Relaxed surfaces of LiH3O2 (C2/m)

Miller indices refer to the conventional cell with roughly a = 7.3 Å, b = 8.2 Å, c = 3.1 Å, beta = 110.2°. A slab's termination, or an adsorbate's site, needn't be the most stable one. Unless it was free, the lattice is the bulk crystal's, which may come from another functional.

A (11-1) slab (24 H, 8 Li and 16 O atoms), relaxed in r2SCAN+rVV10:
48
Lattice="5.4751 0 0 -1.3554 5.5196 0 0 0 25.2725" pbc="T T F"
H 0.628 1.671 7.016
O 0.155 4.627 7.643
H 0.154 3.641 7.65
O 0.293 1.918 7.885
H 1.055 4.876 7.978
Li 3.939 1.565 8.084
H 1.724 2.409 8.515
Li 0.309 0.123 8.704
H 2.623 3.728 8.726
O 2.52 5.315 8.736
O 2.633 2.715 8.819
H 2.189 5.427 9.635
H -0.048 2.81 9.921
O 0.805 0.045 10.598
Li 3.162 2.552 10.727
H -0.541 4.568 10.714
O -0.403 2.93 10.812
H 1.706 0.347 10.92
H 1.055 3.362 11.474
O 3.154 0.781 11.556
Li 5.058 1.159 11.612
H 1.942 4.663 11.682
O 1.961 3.663 11.784
H 2.85 0.942 12.459
H -0.777 3.704 12.813
O 0.112 0.983 13.489
H -1.224 5.503 13.591
Li 2.491 3.487 13.661
O 4.394 3.865 13.716
H 1.018 1.284 13.799
H 0.367 4.299 14.353
O 2.476 1.716 14.461
Li 4.387 2.094 14.546
H 2.614 0.078 14.559
O 1.269 4.601 14.675
H 2.121 1.836 15.351
H 4.004 4.739 15.637
H 4.925 0.918 16.547
O 4.915 1.931 16.453
O 3.673 4.85 16.537
Li 1.765 4.523 16.568
H 0.349 2.237 16.757
Li 3.61 3.081 17.189
H -0.337 5.29 17.295
O 1.781 2.728 17.387
O 1.918 0.019 17.63
H 1.92 1.005 17.622
H 1.446 2.975 18.256

A (110) slab (18 H, 6 Li and 12 O atoms), relaxed in r2SCAN+rVV10:
36
Lattice="3.1267 0 0 1.1914 5.3439 0 0 0 29.6361" pbc="T T F"
H 2.617 3.494 7.063
O 2.673 3.448 8.022
H 1.07 1.01 8.124
H 3.012 2.096 8.245
O 3.285 1.069 8.441
Li 1.111 4.272 8.709
Li 3.167 0.949 10.396
O 1.006 4.398 10.668
H 3.179 4.285 10.779
H 1.416 2.813 10.895
O 1.601 1.85 11.115
H 1.774 1.846 12.105
H 1.384 4.473 12.264
O 1.565 4.466 13.254
H 1.752 3.501 13.465
H 3.103 2.031 13.585
O 2.149 1.922 13.7
Li 1.938 0.007 14.002
Li 1.932 1.907 15.634
O 2.913 5.337 15.936
H 1.959 5.227 16.051
H 3.31 3.757 16.171
O 3.497 2.793 16.382
H 3.678 2.785 17.372
H 2.097 0.068 17.531
O 2.27 0.064 18.521
H 3.646 4.445 18.741
H 1.883 2.973 18.858
O 0.929 2.86 18.968
Li 0.704 0.965 19.24
Li 0.824 2.986 20.927
O 0.585 0.845 21.195
H 2.05 5.162 21.391
H 2.8 0.904 21.512
O 2.389 3.81 21.615
H 2.445 3.765 22.573

A (10-1) slab (42 H, 14 Li and 28 O atoms), relaxed in r2SCAN+rVV10:
84
Lattice="6.8876 0 0 0 8.2064 0 0 0 26.0499" pbc="T T F"
H 1.846 0 6.843
O 1.677 0 7.788
H 3.023 1.124 8.148
H 3.023 7.082 8.148
O 3.795 1.684 8.388
O 3.795 6.523 8.388
H 4.555 1.052 8.481
Li 0.38 1.183 8.479
Li 0.38 7.024 8.479
H 4.555 7.155 8.481
H 5.35 4.103 8.624
O 5.854 0 8.841
O 5.377 4.103 9.589
H 5.708 0 9.796
H 6.617 3.055 9.802
H 6.617 5.152 9.802
O 0.537 2.457 9.857
Li 3.904 2.849 9.904
Li 3.904 5.358 9.904
O 0.537 5.75 9.857
H 1.323 3.084 10.008
H 1.323 5.123 10.008
H 2.305 0 10.112
O 2.483 4.103 10.353
O 2.115 0 11.059
H 2.449 4.103 11.319
H 3.335 1.084 11.38
Li 0.684 1.264 11.439
Li 0.684 6.943 11.439
H 3.335 7.122 11.38
O 4.119 1.698 11.485
O 4.119 6.508 11.485
H 4.906 1.083 11.583
H 4.906 7.124 11.583
H 5.772 4.103 11.686
O 6.133 0 11.84
O 5.739 4.103 12.653
H 6.076 0 12.806
H 0.059 3.019 12.918
H 0.059 5.187 12.918
O 0.844 2.401 13.025
Li 4.288 2.86 13.025
Li 4.288 5.347 13.025
O 0.844 5.806 13.025
H 1.63 3.019 13.132
H 1.63 5.187 13.132
H 2.5 0 13.244
O 2.837 4.103 13.397
O 2.443 0 14.209
H 2.804 4.103 14.364
H 3.67 1.083 14.467
H 3.67 7.124 14.467
Li 1.005 1.264 14.611
O 4.457 1.698 14.564
O 4.457 6.508 14.564
Li 1.005 6.943 14.611
H 5.241 1.084 14.67
H 6.127 4.103 14.731
H 5.241 7.122 14.67
O 6.461 0 14.99
O 6.093 4.103 15.696
H 6.272 0 15.937
H 0.365 3.084 16.042
H 0.365 5.123 16.042
Li 4.672 2.849 16.145
Li 4.672 5.358 16.145
O 1.152 2.457 16.193
H 1.959 3.055 16.248
H 1.959 5.152 16.248
O 1.152 5.75 16.193
H 2.868 0 16.254
O 3.199 4.103 16.461
O 2.722 0 17.209
H 3.226 4.103 17.425
H 4.021 1.052 17.569
Li 1.308 1.183 17.571
Li 1.308 7.024 17.571
H 4.021 7.155 17.569
O 4.781 1.684 17.662
O 4.781 6.523 17.662
H 5.553 1.124 17.902
H 5.553 7.082 17.902
O 0.012 0 18.262
H 6.73 0 19.207

A (021) slab (30 H, 10 Li and 20 O atoms), relaxed in r2SCAN+rVV10:
60
Lattice="5.6836 0 0 2.3703 6.4486 0 0 0 25.4827" pbc="T T F"
H 1.044 0.862 7.111
Li 2.122 5.395 7.409
H 1.801 2.978 7.49
O 1.171 0.086 7.663
H 5.017 6.267 7.728
O 6.024 6.067 7.92
H 3.772 3.288 8.031
O 4.723 3.026 8.08
O 2.063 3.648 8.13
H 3.919 0.298 8.561
H 4.748 2.297 8.749
Li 6.005 4.257 8.724
H 2.16 2.541 9.414
Li 0.905 0.479 9.529
H 3.023 4.592 9.878
O 4.796 1.174 10.071
H 3.189 1.546 10.1
O 2.223 1.825 10.108
O 5.794 4.665 10.601
H 4.829 4.948 10.603
O 3.219 5.249 10.559
H 5.031 1.851 10.719
Li 7.169 5.965 11.076
H 5.859 3.972 11.328
H 3.26 4.169 11.823
Li 1.947 2.192 12.008
H 4.045 6.307 12.224
H 4.296 3.199 12.54
O 3.323 3.459 12.528
O 5.909 2.919 12.56
H 3.517 0.205 12.942
O 1.904 0.486 12.923
O 6.86 6.394 12.954
H 6.139 3.546 13.259
Li 5.866 1.213 13.475
H 6.923 5.684 13.66
H 4.324 5.882 14.154
Li 3.014 3.888 14.407
H 2.782 1.553 14.763
O 6.964 4.604 14.924
H 5.354 4.905 14.88
O 4.389 5.188 14.882
O 5.59 1.579 15.375
H 4.624 1.859 15.383
O 3.017 2.23 15.412
H 7.16 5.261 15.605
Li 1.225 2.925 15.954
H 5.652 0.864 16.068
H 3.065 1.107 16.733
Li 4.178 5.596 16.758
H 3.893 3.106 16.922
O 3.09 0.379 17.402
O 2.437 6.205 17.353
H 4.041 0.117 17.452
O 4.159 3.786 17.562
O 6.642 3.319 17.82
H 5.166 3.586 17.755
H 0.328 0.426 17.993
Li 2.378 4.458 18.074
H 1.085 2.542 18.371
